Relaxed structures from a DFT study of a free-standing 1.84 nm diameter [100] nanowire of RhAl (Pm-3m); 60 atoms per repeat

They can include metastable forms, forms that only their symmetry keeps from distorting, and reference structures, such as a clean host or a free molecule. Many lattices were held, and may come from another functional.

A wire (30 Al and 30 Rh atoms), relaxed in PBEsol:
60
Lattice="2.9774 0 0 0 29.1 0 0 -14.55 25.2013" pbc="T F F"
Al 1.489 5.595 3.913
Al 1.489 8.955 3.913
Rh 0 7.275 5.095
Rh 0 4.267 5.325
Rh 0 10.283 5.325
Al 1.489 2.667 6.61
Al 1.489 11.883 6.61
Al 1.489 5.764 6.681
Al 1.489 8.786 6.681
Rh 0 7.275 8.125
Rh 0 1.414 8.212
Rh 0 4.322 8.185
Rh 0 10.228 8.185
Rh 0 13.136 8.212
Al 1.489 -0.132 9.544
Al 1.489 14.682 9.544
Al 1.489 2.816 9.634
Al 1.489 5.784 9.62
Al 1.489 8.767 9.62
Al 1.489 11.734 9.634
Rh 0 -1.383 11.032
Rh 0 15.933 11.032
Rh 0 1.401 11.14
Rh 0 4.329 11.123
Rh 0 7.275 11.115
Rh 0 10.221 11.123
Rh 0 13.149 11.14
Al 1.489 -0.188 12.601
Al 1.489 2.822 12.601
Al 1.489 5.789 12.601
Al 1.489 8.761 12.601
Al 1.489 11.728 12.601
Al 1.489 14.738 12.601
Rh 0 1.401 14.062
Rh 0 4.329 14.078
Rh 0 7.275 14.087
Rh 0 10.221 14.078
Rh 0 13.149 14.062
Rh 0 -1.383 14.169
Rh 0 15.933 14.169
Al 1.489 2.816 15.567
Al 1.489 5.784 15.581
Al 1.489 8.766 15.581
Al 1.489 11.734 15.568
Al 1.489 -0.132 15.657
Al 1.489 14.682 15.657
Rh 0 1.414 16.989
Rh 0 4.323 17.016
Rh 0 10.228 17.016
Rh 0 13.136 16.989
Rh 0 7.275 17.076
Al 1.489 5.764 18.52
Al 1.489 8.786 18.52
Al 1.489 2.667 18.591
Al 1.489 11.883 18.591
Rh 0 4.267 19.877
Rh 0 10.283 19.877
Rh 0 7.275 20.106
Al 1.489 5.595 21.288
Al 1.489 8.955 21.288

A wire (30 Al and 30 Rh atoms), relaxed in r2SCAN:
60
Lattice="2.9774 0 0 0 29.1 0 0 -14.55 25.2013" pbc="T F F"
Al 1.489 5.597 3.897
Al 1.489 8.954 3.897
Rh 0 7.275 5.075
Rh 0 4.26 5.302
Rh 0 10.29 5.302
Al 1.489 2.68 6.616
Al 1.489 11.87 6.616
Al 1.489 5.758 6.664
Al 1.489 8.793 6.664
Rh 0 7.275 8.112
Rh 0 1.393 8.203
Rh 0 4.316 8.178
Rh 0 10.234 8.178
Rh 0 13.157 8.203
Al 1.489 -0.142 9.557
Al 1.489 2.801 9.623
Al 1.489 5.783 9.613
Al 1.489 8.767 9.613
Al 1.489 11.749 9.623
Al 1.489 14.692 9.557
Rh 0 -1.41 11.025
Rh 0 15.96 11.025
Rh 0 1.388 11.141
Rh 0 4.322 11.118
Rh 0 7.275 11.113
Rh 0 10.228 11.118
Rh 0 13.162 11.141
Al 1.489 -0.211 12.601
Al 1.489 2.818 12.601
Al 1.489 5.784 12.601
Al 1.489 8.766 12.601
Al 1.489 11.732 12.601
Al 1.489 14.761 12.601
Rh 0 1.388 14.06
Rh 0 4.322 14.083
Rh 0 7.275 14.089
Rh 0 10.228 14.083
Rh 0 13.162 14.06
Rh 0 -1.41 14.176
Rh 0 15.96 14.176
Al 1.489 -0.142 15.644
Al 1.489 2.801 15.578
Al 1.489 5.783 15.589
Al 1.489 8.767 15.589
Al 1.489 11.749 15.578
Al 1.489 14.692 15.644
Rh 0 1.393 16.998
Rh 0 4.316 17.024
Rh 0 10.234 17.024
Rh 0 13.157 16.998
Rh 0 7.275 17.089
Al 1.489 5.757 18.538
Al 1.489 8.792 18.538
Al 1.489 2.68 18.586
Al 1.489 11.87 18.586
Rh 0 4.26 19.899
Rh 0 10.29 19.899
Rh 0 7.275 20.126
Al 1.489 5.596 21.304
Al 1.489 8.953 21.304
